Relaxed surfaces of CaSn2S4 (Cmmm)

Miller indices refer to the conventional cell with roughly a = 7.8 Å, b = 10.3 Å, c = 3.9 Å. A slab's termination, or an adsorbate's site, needn't be the most stable one. Unless it was free, the lattice is the bulk crystal's, which may come from another functional.

A (221) slab (5 Ca, 20 S and 10 Sn atoms), relaxed in r2SCAN+rVV10 with the first 11 atoms held:
35
Lattice="6.5177 0 0 1.8443 10.1036 0 0 0 27.4429" pbc="T T F"
S 2.214 7.26 12.421
Sn 3.259 4.677 12.494
Sn 7.44 9.729 12.494
S 4.304 2.094 12.566
S 1.162 3.715 13.714
Ca 6.518 6.236 13.721
S 5.356 8.756 13.729
S 0.37 0.274 14.877
Sn 5.596 2.743 14.949
Sn 3.259 7.795 14.949
S 4.304 5.212 15.022
Sn 1.097 3.385 7.728
S 2.38 1.157 7.773
S 2.003 7.142 8.224
S 5.473 2.327 8.745
Ca 2.009 9.913 8.707
S 2.373 3.976 9.977
Sn 3.309 1.606 10.057
Sn 7.399 6.926 10.23
S 6.289 9.214 10.286
S 5.584 5.628 11.06
S 1.191 0.47 11.186
Ca 6.596 3.02 11.241
Ca 6.564 9.311 16.332
S 7.456 6.623 16.544
S 3.363 1.594 16.671
Sn 5.21 6.048 17.214
S 4.145 8.202 17.334
S 6.786 3.383 17.353
Sn 1.416 1.31 18.043
S 8.007 10.013 18.729
Ca 4.702 2.26 18.976
Sn 1.674 4.77 19.24
S 4.299 4.999 19.177
S 2.167 2.36 20.158

A (221) slab (10 Ca, 40 S and 20 Sn atoms), relaxed in r2SCAN+rVV10 with the first 20 atoms held:
70
Lattice="10.2705 0 0 -2.3408 12.8235 0 0 0 27.312" pbc="T T F"
Ca 0 0 12.428
S 2.271 1.595 12.435
S 6.829 4.817 12.421
Ca -1.17 6.412 12.428
S 1.1 8.007 12.435
S 5.659 11.228 12.421
S 3.302 4.977 13.583
S 2.131 11.389 13.583
Sn 6.669 0.28 13.656
S 8.865 1.994 13.729
Sn 0.948 3.486 13.656
Sn 5.498 6.692 13.656
S 7.695 8.406 13.729
Sn -0.222 9.898 13.656
Ca 3.067 0.56 14.884
S 5.338 2.155 14.891
S -0.374 5.376 14.877
Ca 1.897 6.972 14.884
S 4.168 8.567 14.891
S -1.544 11.788 14.877
S 0.292 4.837 6.853
Ca 2.789 5.644 7.443
S 4.914 7.373 7.414
Sn -1.792 11.915 8.795
Sn 4.83 2.272 8.9
S 7.622 3.736 8.856
Sn -0.722 5.282 8.89
S 2.952 0.629 8.975
Sn 3.779 8.73 9.018
S 6.512 10.042 9.004
S 2.739 10.861 9.006
S 1.688 7.382 9.185
S 3.757 4.427 9.707
Ca 6.109 5.936 9.691
S 8.522 7.285 9.713
S 9.474 0.974 9.903
Ca 4.967 12.134 9.912
S 0.339 4.417 11.071
S -0.879 10.815 11.076
S 5.896 1.363 11.172
Sn 8.009 2.878 11.219
Sn 2.384 6.072 11.218
S 4.716 7.832 11.234
Sn 1.157 12.49 11.172
Sn 6.905 9.37 11.339
Sn 2.921 10.426 15.973
Sn 9.783 0.899 16.094
Sn 4.158 4.094 16.093
S 6.271 5.609 16.14
Sn 8.67 7.305 16.14
S 5.11 11.963 16.078
S 1.558 2.555 16.241
S 0.435 8.98 16.236
S 2.694 5.998 17.409
Ca 4.86 7.661 17.4
Ca 6.058 1.036 17.621
S 8.41 2.545 17.605
S 1.304 12.51 17.599
S -2.132 12.413 18.127
S -1.056 6.343 18.337
S 7.087 8.934 18.306
S 3.315 9.753 18.308
Sn 6.048 11.065 18.294
Sn 2.619 1.69 18.422
Sn 7.337 4.7 18.412
S 4.545 3.235 18.456
Sn 1.348 7.88 18.517
Ca 9.379 1.328 19.869
S 4.912 12.422 19.898
S 1.604 2.135 20.459

A (111) slab (8 Ca, 32 S and 16 Sn atoms), relaxed in r2SCAN+rVV10 with the first 18 atoms held:
56
Lattice="6.5177 0 0 -2.8291 14.8094 0 0 0 28.4221" pbc="T T F"
Ca 0 0 12.536
Sn 0.922 3.702 12.536
Ca 1.844 7.405 12.536
Sn 2.766 11.107 12.536
S 5.356 2.375 13.378
S -0.37 6.007 13.423
S 0.683 9.78 13.378
S 1.475 13.412 13.423
Sn 3.259 1.064 14.211
Sn -1.415 8.468 14.211
S 2.214 3.525 14.999
S 3.006 7.157 15.044
S 4.058 10.929 14.999
S -1.668 14.561 15.044
Ca 0 2.127 15.886
Sn 0.922 5.829 15.886
Ca 1.844 9.532 15.886
Sn 2.766 13.234 15.886
S 2.263 2.863 7.718
S 3.974 10.073 7.691
Sn 4.89 3.351 7.887
S 4.352 5.852 8.092
S -0.283 13.961 8.451
Ca 3.767 12.625 8.814
Ca 1.801 5.302 8.954
Sn 1.425 1.184 9.197
S 5.679 0.48 9.341
Sn 2.7 9.252 9.419
S 0.884 7.768 9.711
S -0.281 3.851 10.194
S 1.626 11.394 10.233
Sn 5.013 6.059 10.6
Sn 0.368 13.561 10.93
S -1.857 12.521 11.415
S 2.819 5.027 11.508
S 2.241 1.425 11.554
S 3.976 9.003 11.617
S 4.386 0.528 16.805
S 5.543 4.505 16.914
S -0.396 8.107 16.868
S 0.872 11.821 17.007
Sn -1.353 10.78 17.492
Sn 3.349 3.473 17.823
S 2.126 5.681 18.228
S 3.907 12.948 18.189
S 0.96 1.763 18.711
Sn 5.662 0.28 19.003
S 2.683 9.052 19.081
Sn 0.419 8.348 19.225
Ca 0.043 4.23 19.468
Ca 1.766 11.716 19.608
S -0.702 10.38 19.971
S 4.01 3.68 20.33
Sn 3.472 6.181 20.535
S -0.419 6.669 20.704
S 1.559 14.268 20.731

A (110) slab (6 Ca, 24 S and 12 Sn atoms), relaxed in r2SCAN+rVV10 with the first 24 atoms held:
42
Lattice="6.5177 0 0 0 7.9374 0 0 0 33.774" pbc="T T F"
S 5.356 1.984 12.189
S 5.356 5.953 12.189
S 2.214 0 12.291
S 2.214 3.969 12.291
Sn 0.922 1.984 13.761
Sn 0.922 5.953 13.761
S 6.148 0 15.232
S 6.148 3.969 15.232
S 3.006 1.984 15.333
S 3.006 5.953 15.333
Ca 1.844 0 16.887
Sn 5.103 1.984 16.887
Ca 1.844 3.969 16.887
Sn 5.103 5.953 16.887
S 0.683 1.984 18.441
S 0.683 5.953 18.441
S 4.058 0 18.542
S 4.058 3.969 18.542
Sn 2.766 1.984 20.013
Sn 2.766 5.953 20.013
S 1.475 0 21.483
S 1.475 3.969 21.483
S 4.85 1.984 21.585
S 4.85 5.953 21.585
Sn 5.51 1.984 7.722
S 1.163 1.984 9.04
S 4.21 0.18 9.103
S 4.21 3.788 9.103
S 1.408 5.953 9.203
Ca 0.016 3.993 10.58
Ca 0.016 7.913 10.58
Sn 3.289 1.984 10.653
Sn 3.234 5.953 10.747
Sn 0.455 1.984 23.027
Sn 0.399 5.953 23.121
Ca 3.673 0.025 23.194
Ca 3.673 3.944 23.194
S 2.281 1.984 24.571
S 5.996 4.149 24.671
S 2.525 5.953 24.734
S 5.996 7.757 24.671
Sn 4.696 5.953 26.052
